Relaxed crystal structures

TaFeSb (F-43m), relaxed in r2SCAN:
{"group": "F-43m", "cell": {"a": 5.914}, "sites": [["Ta", "4a", 0, 0, 0], ["Fe", "4c", 0.25, 0.25, 0.25], ["Sb", "4b", 0.5, 0.5, 0.5]]}
